Relaxed crystal structures

MoAl15Bi8As8 (C2), relaxed in r2SCAN+rVV10:
{"group": "C2", "cell": {"a": 12.08, "b": 11.887, "c": 13.316, "beta": 115.8}, "sites": [["Mo", "2a", 0, 0, 0], ["Al", "2a", 0, 0.4669, 0], ["Al", "2b", 0, 0.218, 0.5], ["Al", "2b", 0, 0.7194, 0.5], ["Al", "4c", 0.1266, 0.4472, 0.7417], ["Al", "4c", 0.1427, 0.9529, 0.7542], ["Al", "4c", 0.1436, 0.7053, 0.248], ["Al", "4c", 0.1508, 0.1986, 0.2517], ["Al", "4c", 0.245, 0.6842, 0.9978], ["Al", "4c", 0.2446, 0.9351, 0.4984], ["Bi", "4c", 0.0582, 0.3184, 0.8749], ["Bi", "4c", 0.0584, 0.8329, 0.8829], ["Bi", "4c", 0.0601, 0.0763, 0.372], ["Bi", "4c", 0.0707, 0.5781, 0.3783], ["As", "4c", 0.1844, 0.8271, 0.6259], ["As", "4c", 0.1852, 0.5752, 0.1239], ["As", "4c", 0.1859, 0.3261, 0.6227], ["As", "4c", 0.2104, 0.0726, 0.1368]]}

RuAl15Bi8As8 (C2), relaxed in r2SCAN+rVV10:
{"group": "C2", "cell": {"a": 12.045, "b": 11.912, "c": 13.283, "beta": 116.3}, "sites": [["Ru", "2a", 0, 0, 0], ["Al", "2a", 0, 0.4868, 0], ["Al", "2b", 0, 0.2387, 0.5], ["Al", "2b", 0, 0.7397, 0.5], ["Al", "4c", 0.1351, 0.4691, 0.7467], ["Al", "4c", 0.1423, 0.9726, 0.7533], ["Al", "4c", 0.1441, 0.725, 0.2479], ["Al", "4c", 0.1459, 0.2161, 0.2488], ["Al", "4c", 0.2479, 0.9542, 0.5023], ["Al", "4c", 0.25, 0.2013, 0.0001], ["Bi", "4c", 0.0598, 0.3413, 0.8741], ["Bi", "4c", 0.0604, 0.8517, 0.8839], ["Bi", "4c", 0.0618, 0.0955, 0.3746], ["Bi", "4c", 0.0654, 0.5989, 0.3748], ["As", "4c", 0.1864, 0.3474, 0.6227], ["As", "4c", 0.1861, 0.5954, 0.1245], ["As", "4c", 0.1865, 0.8447, 0.6283], ["As", "4c", 0.1932, 0.0875, 0.1265]]}

IrAl15Bi8As8 (C2), relaxed in r2SCAN+rVV10:
{"group": "C2", "cell": {"a": 12.082, "b": 11.807, "c": 13.256, "beta": 115.75}, "sites": [["Ir", "2a", 0, 0, 0], ["Al", "2a", 0, 0.4711, 0], ["Al", "2b", 0, 0.2232, 0.5], ["Al", "2b", 0, 0.7254, 0.5], ["Al", "4c", 0.1275, 0.4525, 0.7433], ["Al", "4c", 0.1421, 0.9595, 0.7548], ["Al", "4c", 0.146, 0.7136, 0.2471], ["Al", "4c", 0.149, 0.1971, 0.2476], ["Al", "4c", 0.2468, 0.9394, 0.5037], ["Al", "4c", 0.2479, 0.6876, 0.9987], ["Bi", "4c", 0.0569, 0.322, 0.8737], ["Bi", "4c", 0.0568, 0.8415, 0.8866], ["Bi", "4c", 0.0618, 0.0797, 0.3742], ["Bi", "4c", 0.0684, 0.5859, 0.375], ["As", "4c", 0.1845, 0.333, 0.6207], ["As", "4c", 0.1852, 0.5804, 0.1238], ["As", "4c", 0.1857, 0.8284, 0.6306], ["As", "4c", 0.2012, 0.0664, 0.1287]]}

AuAl15Bi8As8 (C2), relaxed in r2SCAN+rVV10:
{"group": "C2", "cell": {"a": 11.949, "b": 12.026, "c": 13.258, "beta": 115.48}, "sites": [["Au", "2a", 0, 0, 0], ["Al", "2a", 0, 0.4708, 0], ["Al", "2b", 0, 0.2209, 0.5], ["Al", "2b", 0, 0.723, 0.5], ["Al", "4c", 0.1341, 0.4532, 0.7451], ["Al", "4c", 0.137, 0.9534, 0.7559], ["Al", "4c", 0.1479, 0.7034, 0.2499], ["Al", "4c", 0.149, 0.2069, 0.251], ["Al", "4c", 0.2445, 0.9384, 0.4987], ["Al", "4c", 0.2478, 0.1842, 0.9986], ["Bi", "4c", 0.0561, 0.8238, 0.8843], ["Bi", "4c", 0.0601, 0.3257, 0.8744], ["Bi", "4c", 0.0617, 0.0805, 0.3715], ["Bi", "4c", 0.0677, 0.5793, 0.378], ["As", "4c", 0.1824, 0.8314, 0.6262], ["As", "4c", 0.1862, 0.3286, 0.6226], ["As", "4c", 0.1894, 0.5744, 0.1249], ["As", "4c", 0.2016, 0.0789, 0.135]]}

OsAl15Bi8As8 (C2), relaxed in r2SCAN+rVV10:
{"group": "C2", "cell": {"a": 12.037, "b": 11.98, "c": 13.287, "beta": 116.72}, "sites": [["Os", "2a", 0, 0, 0], ["Al", "2a", 0, 0.4956, 0], ["Al", "2b", 0, 0.2466, 0.5], ["Al", "2b", 0, 0.7472, 0.5], ["Al", "4c", 0.1404, 0.4777, 0.7494], ["Al", "4c", 0.1424, 0.9795, 0.7519], ["Al", "4c", 0.1432, 0.7313, 0.2483], ["Al", "4c", 0.1438, 0.2263, 0.2488], ["Al", "4c", 0.2469, 0.2079, 0.9981], ["Al", "4c", 0.2492, 0.9622, 0.5019], ["Bi", "4c", 0.0611, 0.3521, 0.8744], ["Bi", "4c", 0.0622, 0.1039, 0.3747], ["Bi", "4c", 0.0625, 0.606, 0.3737], ["Bi", "4c", 0.0637, 0.8566, 0.8829], ["As", "4c", 0.1859, 0.0977, 0.123], ["As", "4c", 0.1874, 0.3551, 0.6237], ["As", "4c", 0.1868, 0.6035, 0.1252], ["As", "4c", 0.187, 0.8531, 0.6269]]}

WAl15Bi8As8 (C2), relaxed in r2SCAN+rVV10:
{"group": "C2", "cell": {"a": 12.072, "b": 11.934, "c": 13.327, "beta": 116.13}, "sites": [["W", "2a", 0, 0, 0], ["Al", "2a", 0, 0.48, 0], ["Al", "2b", 0, 0.2303, 0.5], ["Al", "2b", 0, 0.7312, 0.5], ["Al", "4c", 0.1307, 0.4604, 0.7437], ["Al", "4c", 0.1434, 0.7162, 0.2485], ["Al", "4c", 0.1434, 0.9643, 0.7528], ["Al", "4c", 0.148, 0.212, 0.2516], ["Al", "4c", 0.2458, 0.9469, 0.4985], ["Al", "4c", 0.249, 0.6949, 0.9994], ["Bi", "4c", 0.0591, 0.3336, 0.8746], ["Bi", "4c", 0.0602, 0.0883, 0.3726], ["Bi", "4c", 0.0614, 0.8418, 0.8811], ["Bi", "4c", 0.0687, 0.5898, 0.3776], ["As", "4c", 0.1852, 0.8389, 0.6252], ["As", "4c", 0.1859, 0.5878, 0.1242], ["As", "4c", 0.1865, 0.3384, 0.6235], ["As", "4c", 0.2026, 0.0846, 0.1339]]}

RhAl15Bi8As8 (C2), relaxed in r2SCAN+rVV10:
{"group": "C2", "cell": {"a": 12.081, "b": 11.787, "c": 13.233, "beta": 115.63}, "sites": [["Rh", "2a", 0, 0, 0], ["Al", "2a", 0, 0.4638, 0], ["Al", "2b", 0, 0.2164, 0.5], ["Al", "2b", 0, 0.7189, 0.5], ["Al", "4c", 0.1265, 0.4453, 0.7428], ["Al", "4c", 0.1415, 0.9534, 0.756], ["Al", "4c", 0.1456, 0.708, 0.2465], ["Al", "4c", 0.1501, 0.1895, 0.2471], ["Al", "4c", 0.2455, 0.6818, 0.9977], ["Al", "4c", 0.2466, 0.9327, 0.5044], ["Bi", "4c", 0.0551, 0.8371, 0.8887], ["Bi", "4c", 0.0568, 0.3137, 0.8739], ["Bi", "4c", 0.0622, 0.0729, 0.3741], ["Bi", "4c", 0.0687, 0.5795, 0.3748], ["As", "4c", 0.1842, 0.3262, 0.6201], ["As", "4c", 0.1847, 0.5735, 0.1238], ["As", "4c", 0.1853, 0.8218, 0.6316], ["As", "4c", 0.2043, 0.0598, 0.1293]]}

RhAl15Bi8As8 (C2), relaxed in r2SCANh:
{"group": "C2", "cell": {"a": 12.091, "b": 11.808, "c": 13.231, "beta": 115.65}, "sites": [["Rh", "2a", 0, 0, 0], ["Al", "2a", 0, 0.4643, 0], ["Al", "2b", 0, 0.2171, 0.5], ["Al", "2b", 0, 0.7194, 0.5], ["Al", "4c", 0.1264, 0.4465, 0.7428], ["Al", "4c", 0.1409, 0.9545, 0.7557], ["Al", "4c", 0.1454, 0.7085, 0.2467], ["Al", "4c", 0.1496, 0.1907, 0.2472], ["Al", "4c", 0.2458, 0.683, 0.9982], ["Al", "4c", 0.2468, 0.9338, 0.5042], ["Bi", "4c", 0.0553, 0.8375, 0.8884], ["Bi", "4c", 0.0568, 0.3151, 0.8738], ["Bi", "4c", 0.0625, 0.0739, 0.3744], ["Bi", "4c", 0.0688, 0.5802, 0.375], ["As", "4c", 0.1842, 0.327, 0.6204], ["As", "4c", 0.1849, 0.5743, 0.1238], ["As", "4c", 0.1852, 0.8228, 0.6314], ["As", "4c", 0.2041, 0.0609, 0.1293]]}

AgAl15Bi8As8 (C2), relaxed in r2SCAN+rVV10:
{"group": "C2", "cell": {"a": 11.929, "b": 12.085, "c": 13.191, "beta": 115.16}, "sites": [["Ag", "2a", 0, 0, 0], ["Al", "2a", 0, 0.4712, 0], ["Al", "2b", 0, 0.2235, 0.5], ["Al", "2b", 0, 0.7247, 0.5], ["Al", "4c", 0.1342, 0.9554, 0.7582], ["Al", "4c", 0.1349, 0.457, 0.7451], ["Al", "4c", 0.1503, 0.2107, 0.2511], ["Al", "4c", 0.1507, 0.7029, 0.2511], ["Al", "4c", 0.2428, 0.9404, 0.4987], ["Al", "4c", 0.2486, 0.1856, 0.9991], ["Bi", "4c", 0.0527, 0.8207, 0.886], ["Bi", "4c", 0.061, 0.3272, 0.8739], ["Bi", "4c", 0.0621, 0.0832, 0.371], ["Bi", "4c", 0.0688, 0.58, 0.3791], ["As", "4c", 0.1804, 0.8341, 0.6272], ["As", "4c", 0.1863, 0.3306, 0.6224], ["As", "4c", 0.1903, 0.5739, 0.1246], ["As", "4c", 0.2029, 0.0832, 0.1362]]}
